Relaxed structures from a DFT study of these cases:
- MoCl5 adsorbed on a full inhibitor layer of 1,3-dimethylimidazol-2-ylidene (bound by IMe → C5H7N2* + ½ H2; 3.4 per nm²) on bare TiN(100)
- MoCl5 adsorbed on a full inhibitor layer of 1,3-dimethylimidazol-2-ylidene (bound by IMe → C5H7N2* + ½ H2; 3.4 per nm²), less one molecule per cell, on bare TiN(100)

They can include metastable forms and reference structures, such as a clean host or a free molecule. Learned potentials proposed many of the starting structures, and made any amorphous part.

A slab (C30Cl5H42MoN92Ti80, net moment 3 μB), relaxed in r2SCAN+rVV10 with the first 80 atoms held:
250
Lattice="13.3585 0 0 0 13.3585 0 0 0 27.5" pbc="T T F"
N 0 0 6
N 6.679 0 6
Ti 4.676 0.668 6
Ti 11.355 0.668 6
N 2.672 1.336 6
N 9.351 1.336 6
Ti 0.668 2.004 6
Ti 7.347 2.004 6
N 5.343 2.672 6
N 12.023 2.672 6
Ti 3.34 3.34 6
Ti 10.019 3.34 6
N 1.336 4.008 6
N 8.015 4.008 6
Ti 6.011 4.676 6
Ti 12.691 4.676 6
N 4.008 5.343 6
N 10.687 5.343 6
Ti 2.004 6.011 6
Ti 8.683 6.011 6
N 0 6.679 6
N 6.679 6.679 6
Ti 4.676 7.347 6
Ti 11.355 7.347 6
N 2.672 8.015 6
N 9.351 8.015 6
Ti 0.668 8.683 6
Ti 7.347 8.683 6
N 5.343 9.351 6
N 12.023 9.351 6
Ti 3.34 10.019 6
Ti 10.019 10.019 6
N 1.336 10.687 6
N 8.015 10.687 6
Ti 6.011 11.355 6
Ti 12.691 11.355 6
N 4.008 12.023 6
N 10.687 12.023 6
Ti 2.004 12.691 6
Ti 8.683 12.691 6
Ti 0 0 8.112
Ti 6.679 0 8.112
N 4.676 0.668 8.112
N 11.355 0.668 8.112
Ti 2.672 1.336 8.112
Ti 9.351 1.336 8.112
N 0.668 2.004 8.112
N 7.347 2.004 8.112
Ti 5.343 2.672 8.112
Ti 12.023 2.672 8.112
N 3.34 3.34 8.112
N 10.019 3.34 8.112
Ti 1.336 4.008 8.112
Ti 8.015 4.008 8.112
N 6.011 4.676 8.112
N 12.691 4.676 8.112
Ti 4.008 5.343 8.112
Ti 10.687 5.343 8.112
N 2.004 6.011 8.112
N 8.683 6.011 8.112
Ti 0 6.679 8.112
Ti 6.679 6.679 8.112
N 4.676 7.347 8.112
N 11.355 7.347 8.112
Ti 2.672 8.015 8.112
Ti 9.351 8.015 8.112
N 0.668 8.683 8.112
N 7.347 8.683 8.112
Ti 5.343 9.351 8.112
Ti 12.023 9.351 8.112
N 3.34 10.019 8.112
N 10.019 10.019 8.112
Ti 1.336 10.687 8.112
Ti 8.015 10.687 8.112
N 6.011 11.355 8.112
N 12.691 11.355 8.112
Ti 4.008 12.023 8.112
Ti 10.687 12.023 8.112
N 2.004 12.691 8.112
N 8.683 12.691 8.112
Ti 4.703 0.647 10.23
Ti 11.379 0.65 10.236
N 2.672 1.333 10.239
N 9.35 1.341 10.236
Ti 0.638 2.015 10.24
Ti 7.309 1.995 10.226
N 5.336 2.668 10.241
N 12.022 2.672 10.234
Ti 3.36 3.362 10.23
Ti 10.058 3.359 10.234
N 1.336 4 10.231
N 8.014 4.004 10.24
Ti 5.986 4.681 10.245
Ti 12.696 4.674 10.242
Ti 1.999 5.985 10.242
Ti 8.658 6.022 10.233
N 6.677 6.679 10.249
Ti 4.694 7.327 10.247
Ti 11.366 7.319 10.234
N 2.676 8.013 10.248
N 9.35 8.023 10.242
Ti 0.674 8.704 10.238
Ti 7.321 8.693 10.24
N 5.342 9.346 10.242
N 12.022 9.353 10.24
Ti 3.364 10.041 10.234
Ti 10.015 10.048 10.232
N 1.343 10.684 10.238
N 8.013 10.683 10.229
Ti 6.015 11.36 10.244
Ti 12.703 11.38 10.236
N 4.008 12.025 10.24
N 10.688 12.029 10.229
Ti 1.99 12.663 10.243
Ti 8.668 12.676 10.226
N 6.686 13.354 10.248
N 0.008 0.006 10.255
N 4.002 5.348 10.255
N 10.683 5.348 10.263
N 0.007 6.683 10.266
Ti 2.668 1.327 12.207
Ti 9.352 1.347 12.212
Ti 8.02 4.011 12.223
Ti 2.657 8.011 12.231
Ti 9.355 8.02 12.237
Ti 12.036 9.351 12.232
N 4.676 0.655 12.341
N 11.341 0.686 12.334
N 0.679 1.984 12.323
N 3.324 3.322 12.305
N 12.687 4.689 12.316
N 8.669 6.016 12.33
N 4.657 7.336 12.343
N 11.349 7.371 12.339
N 7.359 8.684 12.329
N 3.354 10 12.319
N 10.033 10.016 12.343
N 6.012 11.351 12.33
N 12.693 11.352 12.331
N 2.01 12.711 12.346
N 8.698 12.711 12.294
Ti 6.691 0.001 12.442
Ti 13.344 0.001 12.432
N 7.357 2.012 12.367
Ti 5.341 2.67 12.417
Ti 12.018 2.677 12.373
N 10.005 3.341 12.357
Ti 1.331 4.009 12.395
N 6.02 4.662 12.355
Ti 4.007 5.329 12.43
Ti 10.675 5.361 12.356
N 2.004 6.014 12.358
Ti 6.671 6.663 12.415
Ti 13.345 6.68 12.366
N 0.673 8.688 12.354
Ti 5.357 9.321 12.43
Ti 1.356 10.708 12.384
Ti 8.031 10.7 12.355
Ti 4.022 12.007 12.426
Ti 10.698 12.035 12.396
H 8.496 8.29 14.439
C 1.234 3.804 14.534
H 12.496 10.479 14.489
C 8.001 10.926 14.539
C 5.013 2.653 14.59
C 12.256 2.871 14.564
C 5.435 9.135 14.602
C 1.673 10.777 14.577
C 3.911 11.899 14.617
C 10.714 12.189 14.572
C 6.973 13.222 14.645
H 10.056 1.319 14.735
H 7.375 4.367 14.661
C 4.059 4.998 14.686
C 6.528 6.856 14.668
H 3.168 7.462 14.699
C 13.007 13.243 14.712
H 2.088 0.777 14.767
H 4.363 1.795 14.808
H 1.996 3.072 14.805
H 7.646 0.684 14.932
Cl 10.331 5.612 14.895
Cl 13.342 6.68 14.941
H 10.126 8.898 14.941
H 9.824 12.742 14.879
H 9.383 2.95 15.046
H 1.523 4.747 14.989
H 4.408 9.204 14.97
H 5.952 10.018 14.971
H 10.585 11.189 14.992
H 4.838 11.496 15.02
H 3.856 12.934 14.968
H 5.963 2.436 15.093
H 6.024 0.059 15.154
N 13.339 3.417 15.154
C 9.076 8.787 15.218
H 12.751 8.838 15.196
N 2.806 11.16 15.219
N 7.53 11.994 15.227
N 4.422 3.814 15.252
N 6.058 7.989 15.256
C 12.852 9.91 15.345
N 11.851 12.783 15.262
C 10.033 2.162 15.426
N 8.463 10.074 15.488
N 11.379 2.66 15.587
N 0.877 10.278 15.553
C 7.39 4.718 15.693
N 3.612 5.735 15.744
N 6.934 6.09 15.721
C 3.11 7.092 15.721
N 0.395 0.231 15.802
C 1.738 0.752 15.797
H 8.389 4.653 16.114
H 2.081 7.116 16.067
H 9.037 8.17 16.11
H 1.763 1.753 16.224
H 12.274 10.187 16.22
H 6.703 4.104 16.271
H 2.388 0.095 16.373
H 9.664 1.81 16.389
H 3.728 7.72 16.358
C 13.127 3.604 16.51
C 4.175 3.816 16.612
C 6.2 7.933 16.628
C 2.721 10.86 16.567
C 7.706 11.805 16.586
C 11.883 12.846 16.64
C 11.878 3.116 16.781
C 1.5 10.302 16.779
C 8.3 10.594 16.751
C 3.664 5.029 16.923
Mo 11.859 5.908 16.872
C 6.752 6.734 16.924
C 13.086 13.355 16.983
H 4.4 2.961 17.226
H 0.555 3.928 17.169
H 3.529 11.077 17.245
H 11.057 12.495 17.236
H 5.9 8.752 17.258
H 7.396 12.544 17.304
Cl 11.257 8.111 17.502
H 8.618 10.058 17.63
H 11.349 3.004 17.71
H 1.024 9.918 17.666
H 0.17 0.208 17.942
H 3.31 5.447 17.851
H 7.056 6.289 17.856
Cl 10.12 5.145 18.344
Cl 0.301 6.055 18.453

A slab (C30Cl5H42MoN92Ti80, net moment 2.9 μB), relaxed in r2SCAN+rVV10 with the first 80 atoms held:
250
Lattice="13.3585 0 0 0 13.3585 0 0 0 27.5" pbc="T T F"
N 0 0 6
N 6.679 0 6
Ti 4.676 0.668 6
Ti 11.355 0.668 6
N 2.672 1.336 6
N 9.351 1.336 6
Ti 0.668 2.004 6
Ti 7.347 2.004 6
N 5.343 2.672 6
N 12.023 2.672 6
Ti 3.34 3.34 6
Ti 10.019 3.34 6
N 1.336 4.008 6
N 8.015 4.008 6
Ti 6.011 4.676 6
Ti 12.691 4.676 6
N 4.008 5.343 6
N 10.687 5.343 6
Ti 2.004 6.011 6
Ti 8.683 6.011 6
N 0 6.679 6
N 6.679 6.679 6
Ti 4.676 7.347 6
Ti 11.355 7.347 6
N 2.672 8.015 6
N 9.351 8.015 6
Ti 0.668 8.683 6
Ti 7.347 8.683 6
N 5.343 9.351 6
N 12.023 9.351 6
Ti 3.34 10.019 6
Ti 10.019 10.019 6
N 1.336 10.687 6
N 8.015 10.687 6
Ti 6.011 11.355 6
Ti 12.691 11.355 6
N 4.008 12.023 6
N 10.687 12.023 6
Ti 2.004 12.691 6
Ti 8.683 12.691 6
Ti 0 0 8.112
Ti 6.679 0 8.112
N 4.676 0.668 8.112
N 11.355 0.668 8.112
Ti 2.672 1.336 8.112
Ti 9.351 1.336 8.112
N 0.668 2.004 8.112
N 7.347 2.004 8.112
Ti 5.343 2.672 8.112
Ti 12.023 2.672 8.112
N 3.34 3.34 8.112
N 10.019 3.34 8.112
Ti 1.336 4.008 8.112
Ti 8.015 4.008 8.112
N 6.011 4.676 8.112
N 12.691 4.676 8.112
Ti 4.008 5.343 8.112
Ti 10.687 5.343 8.112
N 2.004 6.011 8.112
N 8.683 6.011 8.112
Ti 0 6.679 8.112
Ti 6.679 6.679 8.112
N 4.676 7.347 8.112
N 11.355 7.347 8.112
Ti 2.672 8.015 8.112
Ti 9.351 8.015 8.112
N 0.668 8.683 8.112
N 7.347 8.683 8.112
Ti 5.343 9.351 8.112
Ti 12.023 9.351 8.112
N 3.34 10.019 8.112
N 10.019 10.019 8.112
Ti 1.336 10.687 8.112
Ti 8.015 10.687 8.112
N 6.011 11.355 8.112
N 12.691 11.355 8.112
Ti 4.008 12.023 8.112
Ti 10.687 12.023 8.112
N 2.004 12.691 8.112
N 8.683 12.691 8.112
Ti 4.702 0.647 10.236
Ti 11.377 0.656 10.245
N 2.67 1.329 10.244
N 9.35 1.343 10.244
Ti 0.639 2.015 10.248
Ti 7.311 1.996 10.236
N 5.335 2.666 10.247
N 12.019 2.667 10.243
Ti 3.354 3.351 10.231
Ti 10.052 3.359 10.247
N 1.335 3.997 10.238
N 8.014 4.004 10.247
Ti 5.986 4.675 10.241
Ti 12.692 4.651 10.228
N 4.006 5.344 10.237
Ti 2.015 5.971 10.227
Ti 8.661 6.017 10.236
N 0.007 6.681 10.238
N 6.679 6.68 10.235
Ti 4.696 7.336 10.237
Ti 11.347 7.325 10.217
N 2.677 8.012 10.242
N 9.347 8.025 10.241
Ti 0.682 8.72 10.226
Ti 7.327 8.699 10.236
N 5.344 9.349 10.243
N 12.022 9.355 10.233
Ti 3.365 10.042 10.234
Ti 10.015 10.052 10.229
N 1.343 10.687 10.24
N 8.013 10.688 10.232
Ti 6.014 11.362 10.248
Ti 12.7 11.383 10.237
N 4.006 12.025 10.245
N 10.689 12.032 10.234
Ti 1.989 12.66 10.247
Ti 8.67 12.68 10.234
N 0.007 0.008 10.258
N 10.683 5.347 10.268
N 6.685 13.354 10.253
Ti 2.669 1.329 12.219
Ti 9.349 1.349 12.227
Ti 8.02 4.023 12.244
Ti 13.356 6.683 12.222
Ti 2.667 8.004 12.227
Ti 9.36 8.017 12.238
Ti 12.034 9.347 12.22
N 11.341 0.684 12.345
N 3.314 3.316 12.312
N 6.014 4.665 12.327
N 12.688 4.699 12.298
N 1.995 6.016 12.344
N 4.658 7.34 12.32
N 11.367 7.377 12.318
N 7.361 8.691 12.325
N 3.352 9.994 12.319
N 10.036 10.013 12.339
N 12.696 11.342 12.336
N 6.009 11.35 12.339
N 2.002 12.702 12.35
N 8.703 12.712 12.308
Ti 13.351 0.005 12.436
N 4.672 0.654 12.355
N 0.678 1.996 12.358
N 7.352 2.014 12.376
Ti 5.342 2.662 12.432
Ti 12.01 2.689 12.4
N 10.004 3.35 12.377
Ti 1.315 4 12.435
Ti 4 5.318 12.385
Ti 10.689 5.371 12.374
N 8.68 6.022 12.352
Ti 6.671 6.687 12.378
N 0.671 8.668 12.359
Ti 5.352 9.334 12.44
Ti 1.34 10.681 12.39
Ti 8.038 10.694 12.365
Ti 4.002 12.003 12.436
Ti 10.706 12.031 12.412
Ti 6.687 13.349 12.456
H 6.958 4.289 14.473
H 3.56 7.595 14.52
H 8.551 8.223 14.543
C 5.015 2.697 14.623
C 12.193 2.896 14.609
C 1.055 4.075 14.592
C 4.039 5.019 14.582
C 6.53 6.889 14.566
C 5.439 9.151 14.629
H 12.405 10.047 14.646
C 1.632 10.655 14.587
C 8.032 10.917 14.55
C 3.824 11.892 14.62
C 10.816 12.065 14.59
H 10.099 1.222 14.651
H 1.91 1.264 14.703
C 6.962 13.199 14.651
C 13.061 13.226 14.692
H 4.329 1.867 14.838
H 1.043 5.13 14.883
Cl 10.836 5.799 14.924
H 10.166 8.943 14.892
H 3.748 12.936 14.938
H 7.609 0.676 14.951
H 13.064 8.405 15.017
H 6.02 10.008 14.966
H 10.707 11.044 14.961
H 9.938 12.595 14.968
H 1.935 3.643 15.078
H 8.593 4.821 15.072
H 1.919 7.066 15.073
H 4.444 9.274 15.061
H 4.751 11.511 15.05
H 6.002 0.01 15.15
H 5.937 2.462 15.166
H 9.311 2.743 15.204
N 13.242 3.484 15.224
N 4.437 3.898 15.233
N 6.041 7.964 15.231
N 2.725 11.141 15.229
N 7.544 11.981 15.234
C 7.526 4.74 15.289
C 2.98 7.133 15.318
C 9.147 8.797 15.258
N 11.979 12.634 15.263
C 10.041 1.97 15.444
C 12.959 9.434 15.36
N 6.969 6.053 15.54
N 8.496 10.07 15.506
N 11.353 2.546 15.621
N 3.539 5.82 15.557
N 0.894 10.061 15.564
C 1.706 0.97 15.731
N 0.451 0.258 15.764
H 2.508 0.34 16.112
H 7.41 4.128 16.179
H 3.079 7.741 16.216
H 9.209 8.227 16.183
H 1.639 1.871 16.338
H 12.413 9.402 16.304
H 9.738 1.475 16.366
C 13.054 3.529 16.597
C 4.173 4.004 16.587
C 6.192 7.798 16.595
C 2.668 10.835 16.578
C 7.708 11.795 16.595
C 12.063 12.647 16.641
C 3.599 5.216 16.791
C 6.784 6.592 16.792
C 1.515 10.152 16.789
C 8.311 10.59 16.767
C 11.854 2.922 16.851
Cl 0.27 6.607 16.963
C 13.219 13.268 16.959
H 4.433 3.221 17.278
H 0.465 3.867 17.27
H 5.875 8.552 17.294
H 3.45 11.13 17.257
H 11.292 12.214 17.256
H 7.385 12.531 17.31
Mo 11.505 5.5 17.445
H 3.224 5.692 17.68
H 7.119 6.086 17.681
H 1.086 9.715 17.675
H 8.62 10.055 17.65
H 11.387 2.644 17.78
H 0.309 0.143 17.909
Cl 9.369 4.433 17.925
Cl 10.634 7.609 18.112
Cl 12.342 4.809 19.526

A slab (C30Cl5H42MoN92Ti80, net moment 2.9 μB), relaxed in r2SCAN+rVV10 with the first 80 atoms held:
250
Lattice="13.3585 0 0 0 13.3585 0 0 0 27.5" pbc="T T F"
N 0 0 6
N 6.679 0 6
Ti 4.676 0.668 6
Ti 11.355 0.668 6
N 2.672 1.336 6
N 9.351 1.336 6
Ti 0.668 2.004 6
Ti 7.347 2.004 6
N 5.343 2.672 6
N 12.023 2.672 6
Ti 3.34 3.34 6
Ti 10.019 3.34 6
N 1.336 4.008 6
N 8.015 4.008 6
Ti 6.011 4.676 6
Ti 12.691 4.676 6
N 4.008 5.343 6
N 10.687 5.343 6
Ti 2.004 6.011 6
Ti 8.683 6.011 6
N 0 6.679 6
N 6.679 6.679 6
Ti 4.676 7.347 6
Ti 11.355 7.347 6
N 2.672 8.015 6
N 9.351 8.015 6
Ti 0.668 8.683 6
Ti 7.347 8.683 6
N 5.343 9.351 6
N 12.023 9.351 6
Ti 3.34 10.019 6
Ti 10.019 10.019 6
N 1.336 10.687 6
N 8.015 10.687 6
Ti 6.011 11.355 6
Ti 12.691 11.355 6
N 4.008 12.023 6
N 10.687 12.023 6
Ti 2.004 12.691 6
Ti 8.683 12.691 6
Ti 0 0 8.112
Ti 6.679 0 8.112
N 4.676 0.668 8.112
N 11.355 0.668 8.112
Ti 2.672 1.336 8.112
Ti 9.351 1.336 8.112
N 0.668 2.004 8.112
N 7.347 2.004 8.112
Ti 5.343 2.672 8.112
Ti 12.023 2.672 8.112
N 3.34 3.34 8.112
N 10.019 3.34 8.112
Ti 1.336 4.008 8.112
Ti 8.015 4.008 8.112
N 6.011 4.676 8.112
N 12.691 4.676 8.112
Ti 4.008 5.343 8.112
Ti 10.687 5.343 8.112
N 2.004 6.011 8.112
N 8.683 6.011 8.112
Ti 0 6.679 8.112
Ti 6.679 6.679 8.112
N 4.676 7.347 8.112
N 11.355 7.347 8.112
Ti 2.672 8.015 8.112
Ti 9.351 8.015 8.112
N 0.668 8.683 8.112
N 7.347 8.683 8.112
Ti 5.343 9.351 8.112
Ti 12.023 9.351 8.112
N 3.34 10.019 8.112
N 10.019 10.019 8.112
Ti 1.336 10.687 8.112
Ti 8.015 10.687 8.112
N 6.011 11.355 8.112
N 12.691 11.355 8.112
Ti 4.008 12.023 8.112
Ti 10.687 12.023 8.112
N 2.004 12.691 8.112
N 8.683 12.691 8.112
Ti 4.702 0.646 10.236
Ti 11.376 0.657 10.245
N 2.67 1.329 10.245
N 9.35 1.343 10.245
Ti 0.639 2.015 10.249
Ti 7.312 1.996 10.236
N 5.335 2.665 10.247
N 12.019 2.667 10.243
Ti 3.354 3.351 10.232
Ti 10.052 3.36 10.247
N 1.335 3.997 10.237
N 8.014 4.004 10.247
Ti 5.987 4.675 10.241
Ti 12.691 4.651 10.228
N 4.006 5.344 10.236
Ti 2.015 5.971 10.227
Ti 8.662 6.017 10.237
N 0.007 6.681 10.238
N 6.679 6.68 10.234
Ti 4.695 7.336 10.237
Ti 11.346 7.325 10.217
N 2.677 8.012 10.242
N 9.347 8.025 10.242
Ti 0.682 8.72 10.227
Ti 7.327 8.699 10.237
N 5.344 9.349 10.242
N 12.022 9.355 10.233
Ti 3.366 10.042 10.234
Ti 10.015 10.052 10.229
N 1.343 10.687 10.239
N 8.013 10.688 10.232
Ti 6.014 11.362 10.247
Ti 12.7 11.384 10.237
N 4.006 12.025 10.244
N 10.689 12.032 10.234
Ti 1.989 12.66 10.248
Ti 8.67 12.679 10.234
N 0.007 0.008 10.258
N 10.683 5.347 10.268
N 6.685 13.354 10.253
Ti 2.668 1.328 12.219
Ti 9.349 1.349 12.228
Ti 8.019 4.025 12.245
Ti 13.354 6.683 12.222
Ti 2.667 8.003 12.227
Ti 9.36 8.017 12.238
Ti 12.035 9.347 12.22
N 11.341 0.684 12.345
N 3.314 3.317 12.311
N 6.014 4.665 12.328
N 12.688 4.699 12.299
N 1.995 6.016 12.343
N 4.657 7.339 12.319
N 11.367 7.376 12.319
N 7.361 8.691 12.324
N 3.352 9.994 12.318
N 10.036 10.014 12.338
N 6.009 11.349 12.34
N 12.696 11.342 12.337
N 8.703 12.711 12.307
Ti 13.349 0.004 12.436
N 4.672 0.654 12.355
N 0.677 1.996 12.357
N 7.351 2.013 12.377
Ti 5.343 2.661 12.433
Ti 12.011 2.689 12.4
N 10.005 3.351 12.377
Ti 1.315 4.002 12.435
Ti 4 5.316 12.385
Ti 10.689 5.371 12.375
N 8.68 6.022 12.351
Ti 6.669 6.687 12.378
N 0.67 8.667 12.358
Ti 5.353 9.334 12.44
Ti 1.341 10.683 12.39
Ti 8.038 10.695 12.365
Ti 4.003 12.001 12.436
Ti 10.707 12.029 12.412
N 2.002 12.702 12.35
Ti 6.687 13.35 12.457
H 6.938 4.271 14.492
H 3.572 7.607 14.531
C 8.033 10.916 14.549
C 5.01 2.697 14.624
C 12.195 2.897 14.609
C 1.059 4.073 14.591
C 4.037 5.019 14.58
C 6.532 6.888 14.563
H 8.547 8.211 14.559
C 5.441 9.15 14.629
H 12.403 10.058 14.644
C 1.631 10.658 14.586
C 3.827 11.889 14.62
C 10.813 12.066 14.589
H 10.1 1.222 14.655
H 1.887 1.296 14.704
C 6.961 13.197 14.652
C 13.057 13.227 14.691
H 4.316 1.871 14.831
H 1.051 5.127 14.887
Cl 10.833 5.797 14.924
H 10.161 8.95 14.862
H 3.757 12.932 14.939
H 7.608 0.674 14.952
H 8.588 4.827 15.024
H 1.923 7.061 15.036
H 13.059 8.413 15.012
H 6.027 10.006 14.961
H 10.703 11.047 14.963
H 4.752 11.502 15.047
H 9.935 12.599 14.962
H 1.939 3.635 15.072
H 4.449 9.277 15.066
H 6 0.007 15.151
H 5.927 2.454 15.174
H 9.316 2.751 15.196
N 13.246 3.482 15.223
N 4.436 3.9 15.233
N 6.042 7.962 15.23
N 2.725 11.141 15.228
N 7.542 11.979 15.234
C 7.53 4.738 15.282
C 2.976 7.134 15.311
C 9.153 8.798 15.253
N 11.975 12.636 15.262
C 10.042 1.976 15.444
C 12.955 9.442 15.357
N 6.972 6.051 15.536
N 8.498 10.069 15.503
N 11.355 2.548 15.621
N 3.537 5.822 15.554
N 0.892 10.065 15.562
C 1.702 0.972 15.727
N 0.446 0.263 15.763
H 2.509 0.331 16.076
H 7.455 4.14 16.185
H 3.045 7.734 16.217
H 9.242 8.24 16.184
H 12.41 9.409 16.3
H 9.734 1.488 16.368
H 1.647 1.857 16.36
C 13.059 3.529 16.597
C 4.171 4.008 16.587
C 6.196 7.795 16.593
C 2.666 10.838 16.577
C 7.706 11.791 16.594
C 12.057 12.654 16.64
C 3.597 5.22 16.788
C 6.789 6.589 16.788
C 1.51 10.158 16.788
C 8.311 10.587 16.765
C 11.856 2.926 16.851
Cl 0.27 6.61 16.948
C 13.212 13.277 16.958
H 4.432 3.227 17.28
H 0.473 3.863 17.268
H 5.879 8.548 17.293
H 3.447 11.133 17.257
H 11.285 12.223 17.255
H 7.381 12.526 17.31
Mo 11.513 5.496 17.438
H 8.621 10.051 17.648
H 3.222 5.698 17.677
H 7.125 6.082 17.677
H 1.079 9.724 17.675
H 11.39 2.645 17.779
H 0.299 0.158 17.908
Cl 9.378 4.439 17.933
Cl 10.641 7.608 18.104
Cl 12.359 4.814 19.518

A slab (C30H42N92Ti80), relaxed in r2SCAN+rVV10 with the first 80 atoms held:
244
Lattice="13.3585 0 0 0 13.3585 0 0 0 25" pbc="T T F"
N 0 0 6
N 6.679 0 6
Ti 4.676 0.668 6
Ti 11.355 0.668 6
N 2.672 1.336 6
N 9.351 1.336 6
Ti 0.668 2.004 6
Ti 7.347 2.004 6
N 5.343 2.672 6
N 12.023 2.672 6
Ti 3.34 3.34 6
Ti 10.019 3.34 6
N 1.336 4.008 6
N 8.015 4.008 6
Ti 6.011 4.676 6
Ti 12.691 4.676 6
N 4.008 5.343 6
N 10.687 5.343 6
Ti 2.004 6.011 6
Ti 8.683 6.011 6
N 0 6.679 6
N 6.679 6.679 6
Ti 4.676 7.347 6
Ti 11.355 7.347 6
N 2.672 8.015 6
N 9.351 8.015 6
Ti 0.668 8.683 6
Ti 7.347 8.683 6
N 5.343 9.351 6
N 12.023 9.351 6
Ti 3.34 10.019 6
Ti 10.019 10.019 6
N 1.336 10.687 6
N 8.015 10.687 6
Ti 6.011 11.355 6
Ti 12.691 11.355 6
N 4.008 12.023 6
N 10.687 12.023 6
Ti 2.004 12.691 6
Ti 8.683 12.691 6
Ti 0 0 8.112
Ti 6.679 0 8.112
N 4.676 0.668 8.112
N 11.355 0.668 8.112
Ti 2.672 1.336 8.112
Ti 9.351 1.336 8.112
N 0.668 2.004 8.112
N 7.347 2.004 8.112
Ti 5.343 2.672 8.112
Ti 12.023 2.672 8.112
N 3.34 3.34 8.112
N 10.019 3.34 8.112
Ti 1.336 4.008 8.112
Ti 8.015 4.008 8.112
N 6.011 4.676 8.112
N 12.691 4.676 8.112
Ti 4.008 5.343 8.112
Ti 10.687 5.343 8.112
N 2.004 6.011 8.112
N 8.683 6.011 8.112
Ti 0 6.679 8.112
Ti 6.679 6.679 8.112
N 4.676 7.347 8.112
N 11.355 7.347 8.112
Ti 2.672 8.015 8.112
Ti 9.351 8.015 8.112
N 0.668 8.683 8.112
N 7.347 8.683 8.112
Ti 5.343 9.351 8.112
Ti 12.023 9.351 8.112
N 3.34 10.019 8.112
N 10.019 10.019 8.112
Ti 1.336 10.687 8.112
Ti 8.015 10.687 8.112
N 6.011 11.355 8.112
N 12.691 11.355 8.112
Ti 4.008 12.023 8.112
Ti 10.687 12.023 8.112
N 2.004 12.691 8.112
N 8.683 12.691 8.112
Ti 4.699 0.649 10.237
Ti 11.379 0.653 10.245
N 2.67 1.331 10.245
N 9.348 1.335 10.235
Ti 7.307 1.996 10.231
N 5.332 2.668 10.246
N 12.021 2.663 10.235
Ti 10.048 3.334 10.225
Ti 3.351 3.355 10.242
N 1.34 3.998 10.244
N 8.01 4.003 10.235
Ti 12.708 4.646 10.213
Ti 5.981 4.677 10.249
N 4.007 5.345 10.244
N 10.682 5.346 10.236
Ti 2.02 5.974 10.232
Ti 8.643 6.023 10.228
N 0.009 6.682 10.231
N 6.675 6.682 10.239
Ti 4.701 7.334 10.249
Ti 11.354 7.345 10.215
N 2.68 8.014 10.24
N 9.346 8.025 10.236
Ti 0.683 8.722 10.225
Ti 7.328 8.701 10.244
N 5.345 9.35 10.245
N 12.022 9.359 10.23
Ti 3.367 10.043 10.235
Ti 10.012 10.053 10.231
N 1.344 10.688 10.243
N 8.013 10.689 10.236
Ti 12.7 11.377 10.245
N 4.008 12.027 10.242
N 10.69 12.03 10.237
Ti 8.673 12.679 10.237
N 0.007 0.005 10.256
Ti 0.642 2.014 10.255
Ti 6.017 11.36 10.252
Ti 1.988 12.662 10.25
N 6.685 13.354 10.25
Ti 2.671 1.332 12.219
Ti 9.349 1.345 12.212
Ti 8.019 4.017 12.215
Ti 10.682 5.356 12.214
Ti -0.001 6.686 12.205
Ti 2.666 8.011 12.216
Ti 9.361 8.014 12.219
Ti 12.028 9.343 12.211
N 3.316 3.319 12.335
N 12.675 4.707 12.301
N 4.655 7.342 12.341
N 7.367 8.69 12.344
N 3.351 9.999 12.326
N 6.011 11.352 12.343
N 8.703 12.711 12.314
Ti 13.347 0.005 12.414
N 4.672 0.662 12.351
N 11.337 0.682 12.35
N 0.677 2.001 12.369
N 7.358 2.017 12.373
Ti 5.348 2.673 12.419
Ti 12.014 2.686 12.37
N 10.002 3.355 12.367
Ti 1.307 4.006 12.417
N 6.024 4.665 12.353
Ti 3.998 5.322 12.386
N 1.991 6.025 12.358
N 8.694 6.012 12.384
Ti 6.681 6.685 12.375
N 11.36 7.349 12.398
N 0.668 8.669 12.375
Ti 5.351 9.332 12.42
N 10.036 10.005 12.355
Ti 1.347 10.685 12.383
Ti 8.037 10.697 12.363
N 12.694 11.336 12.35
Ti 4.008 12.007 12.412
Ti 10.708 12.029 12.403
N 2.005 12.706 12.352
Ti 6.683 13.355 12.428
H 10.19 1.175 14.631
C 5.077 2.711 14.634
C 12.131 2.977 14.59
C 0.977 4.196 14.62
C 4.043 5.019 14.627
C 6.549 6.916 14.608
H 3.42 7.564 14.588
H 8.546 8.259 14.639
C 5.393 9.16 14.631
C 1.675 10.709 14.616
C 8.007 10.945 14.582
C 3.859 11.967 14.612
C 10.821 12.052 14.611
C 6.949 13.24 14.641
H 1.732 1.533 14.659
H 7.158 4.275 14.665
H 12.485 9.998 14.683
C 13.041 13.265 14.684
H 0.951 5.276 14.807
H 7.629 0.7 14.915
H 4.417 1.863 14.86
H 3.787 13.017 14.912
H 9.197 2.61 15.015
H 10.134 9.01 14.973
H 4.387 9.265 15.044
H 5.956 10.019 14.995
H 10.762 11.025 14.98
H 4.783 11.586 15.048
H 9.93 12.546 15.008
H 8.725 5.04 15.086
H 13.192 8.422 15.132
H 6.003 0.084 15.152
H 6.011 2.505 15.172
N 13.116 3.654 15.23
H 1.82 3.807 15.197
N 2.759 11.235 15.244
N 7.504 12.019 15.245
N 4.471 3.894 15.26
H 1.871 7.006 15.286
N 6 7.978 15.254
N 11.97 12.67 15.275
C 10 1.958 15.366
C 7.697 4.862 15.413
C 2.947 7.094 15.449
C 9.122 8.853 15.352
C 13.051 9.46 15.444
N 11.228 2.693 15.572
N 3.556 5.798 15.636
N 6.997 6.113 15.616
N 0.955 10.139 15.626
N 8.451 10.117 15.57
N 0.41 0.372 15.743
C 1.639 1.125 15.665
H 2.494 0.495 15.907
H 9.702 1.477 16.299
H 7.701 4.301 16.348
H 3.137 7.72 16.322
H 9.161 8.306 16.294
H 1.596 1.962 16.362
H 12.488 9.494 16.378
C 12.824 3.798 16.573
C 4.234 3.972 16.619
C 6.11 7.835 16.622
C 2.716 10.983 16.601
C 7.633 11.856 16.609
C 12.042 12.755 16.651
C 11.632 3.191 16.792
C 1.578 10.29 16.846
C 8.232 10.657 16.818
C 13.178 0.066 16.948
C 3.653 5.172 16.858
C 6.742 6.658 16.855
H 0.14 4.302 17.244
H 4.51 3.171 17.284
H 5.73 8.584 17.296
H 3.496 11.325 17.259
H 11.267 12.344 17.277
H 7.282 12.602 17.3
H 11.057 3.048 17.691
H 8.503 10.141 17.724
H 3.332 5.641 17.773
H 7.003 6.156 17.771
H 1.152 9.914 17.762
H 0.254 0.361 17.888
